Relaxed structures from a DFT study of the aqueous equilibrium [MoCl(H2O)5]²⁺ + Cl⁻ ⇌ [MoCl2(H2O)4]⁺ + H2O

They can include metastable forms and fragments. Learned potentials proposed many of the starting structures.

A dissolved species (2 Cl, 8 H, 1 Mo and 4 O atoms, charge +1, quartet), relaxed in B3LYP-D4 in a continuum of water:
15
pbc="F F F"
Mo -0.055 0.085 -0.045
Cl 2.117 0.85 -0.795
Cl -2.224 -0.685 0.698
O -0.55 2.088 0.602
O -0.901 0.595 -1.969
O 0.773 -0.343 1.904
O 0.415 -1.899 -0.761
H -1.209 2.186 1.313
H 0.183 2.688 0.827
H -1.66 0.076 -2.287
H -0.294 0.682 -2.725
H 1.73 -0.506 1.971
H 0.341 -1.022 2.452
H -0.021 -2.659 -0.337
H 1.355 -2.137 -0.848

A dissolved species (2 Cl, 8 H, 1 Mo and 4 O atoms, charge +1, quartet), relaxed in B3LYP-D4 in a continuum of water:
15
pbc="F F F"
Mo -0.553 -0.086 0.327
Cl -2.155 -1.873 0.257
Cl -1.667 1.257 1.978
O 0.998 1.464 0.212
O 0.637 -1.177 -1.158
O -1.592 0.948 -1.267
O 0.57 -1.109 1.874
H -1.295 1.857 -1.449
H 0.19 -1.839 -1.713
H 1.868 1.185 -0.122
H 1.04 -1.915 1.595
H 1.172 2.002 1.004
H -1.618 0.497 -2.129
H 1.225 -0.571 2.354
H 1.181 -0.641 -1.762

A dissolved species (2 Cl, 8 H, 1 Mo and 4 O atoms, charge +1, quartet), relaxed in B3LYP-D4 in a continuum of water:
15
pbc="F F F"
Mo -0.574 -0.294 -0.031
Cl -1.534 -1.699 -1.726
Cl -2.239 -0.666 1.66
O -1.676 1.421 -0.767
O 1.013 0.203 -1.46
O 0.591 -1.96 0.722
O 0.441 1.052 1.374
H -1.382 1.787 -1.62
H 1.393 1.194 1.23
H 1.216 -0.44 -2.162
H 1.031 -1.821 1.579
H 0.331 0.891 2.327
H 1.269 -2.329 0.129
H -1.749 2.179 -0.161
H 1.869 0.484 -1.094

A dissolved species (2 Cl, 8 H, 1 Mo and 4 O atoms, charge +1, quartet), relaxed in B3LYP-D4 in a continuum of water:
15
pbc="F F F"
Mo -0.535 -0.333 -0.004
Cl -1.552 -1.701 -1.697
Cl -2.223 -0.641 1.679
O -1.538 1.413 -0.804
O 1.153 -0.014 -1.365
O 0.559 -2.015 0.807
O 0.495 1.032 1.369
H -1.579 1.517 -1.77
H 1.466 1.068 1.308
H 1.601 0.849 -1.315
H 1.462 -2.135 0.463
H 0.285 0.974 2.317
H 0.626 -2.088 1.775
H -1.236 2.268 -0.451
H 1.016 -0.194 -2.311

A dissolved species with 12 outer waters (2 Cl, 32 H, 1 Mo and 16 O atoms, charge +1, quartet), relaxed in B3LYP-D4 in a continuum of water:
51
pbc="F F F"
Mo -0.798 0.067 -0.713
Cl 1.3 1.142 -1.464
Cl -2.874 -0.95 0.107
O -1.488 1.926 0.057
O -1.763 0.528 -2.571
O 0.192 -0.432 1.136
O -0.087 -1.821 -1.542
H -1.726 1.941 1.038
H -0.878 2.712 -0.062
H -2.15 -0.271 -3.041
H -1.167 0.934 -3.264
H 0.758 -1.243 1.046
H -0.347 -0.524 1.975
H -0.799 -2.509 -1.649
H 0.618 -2.223 -0.966
O 0.482 3.535 2.67
H 0.824 4.17 3.318
H 1.094 2.75 2.7
O 1.739 -2.459 0.304
H 1.989 -3.314 0.686
H 2.575 -1.974 0.08
O 0.194 3.986 -0.019
H 0.387 3.94 0.95
H 0.972 3.593 -0.448
O -0.093 1.248 -4.541
H 0.18 0.302 -4.601
H 0.658 1.689 -4.114
O -2.494 -1.624 -3.974
H -2.534 -2.345 -3.312
H -1.583 -1.691 -4.333
O -2.239 -3.397 -1.814
H -2.277 -4.358 -1.691
H -2.749 -3.004 -1.079
O 0.306 -1.471 -4.339
H 0.375 -1.632 -3.373
H 0.961 -2.05 -4.756
O -1.913 2.1 2.65
H -1.677 1.219 3.015
H -1.122 2.662 2.814
O -1.054 -0.428 3.456
H -0.318 -0.356 4.111
H -1.631 -1.145 3.76
O 1.963 1.279 2.595
H 1.434 0.757 1.957
H 1.791 0.836 3.454
O 1.177 -0.007 4.989
H 1.68 -0.78 5.294
H 1.079 0.556 5.774
O 3.702 -0.75 -0.382
H 4.269 -1.005 -1.126
H 3.064 -0.11 -0.759

A dissolved species with 12 outer waters (2 Cl, 32 H, 1 Mo and 16 O atoms, charge +1, quartet), relaxed in B3LYP-D4 in a continuum of water:
51
pbc="F F F"
Mo -0.571 0.606 -0.942
Cl 1.399 1.657 -1.975
Cl -2.545 -0.395 0.157
O -1.314 2.552 -0.429
O -1.714 0.742 -2.74
O 0.549 0.46 0.913
O 0.14 -1.307 -1.57
H -1.834 2.585 0.426
H -0.599 3.242 -0.302
H -1.933 -0.12 -3.201
H -1.388 1.391 -3.423
H 1.536 0.38 0.811
H 0.255 -0.279 1.516
H -0.53 -2.048 -1.559
H 0.995 -1.653 -1.189
O -0.626 -5.187 -0.326
H -0.055 -4.686 0.316
H -1.188 -5.758 0.221
O 3.184 0.27 0.449
H 3.346 0.903 -0.273
H 3.844 0.468 1.132
O 0.961 -3.704 1.311
H 0.416 -3 1.722
H 1.552 -3.218 0.694
O -1.817 -3.105 -1.539
H -1.459 -3.929 -1.106
H -2.364 -2.665 -0.865
O -0.5 -1.533 2.342
H -1.386 -1.425 1.945
H -0.623 -1.414 3.297
O -2.398 2.713 2.004
H -2.754 1.851 2.267
H -1.487 2.744 2.388
O 0.289 2.786 2.514
H 0.783 2.752 3.367
H 0.457 1.937 2.055
O 0.611 4.283 0.237
H 0.65 3.865 1.132
H 1.419 3.99 -0.212
O 1.622 2.783 4.926
H 1.372 2.044 5.502
H 2.586 2.706 4.839
O 2.43 -2.185 -0.514
H 3.063 -2.59 -1.126
H 2.861 -1.37 -0.167
O -2.365 -1.596 -3.835
H -2.175 -2.259 -3.136
H -1.797 -1.845 -4.581
O -0.651 2.609 -4.334
H -0.466 2.358 -5.253
H 0.218 2.593 -3.89
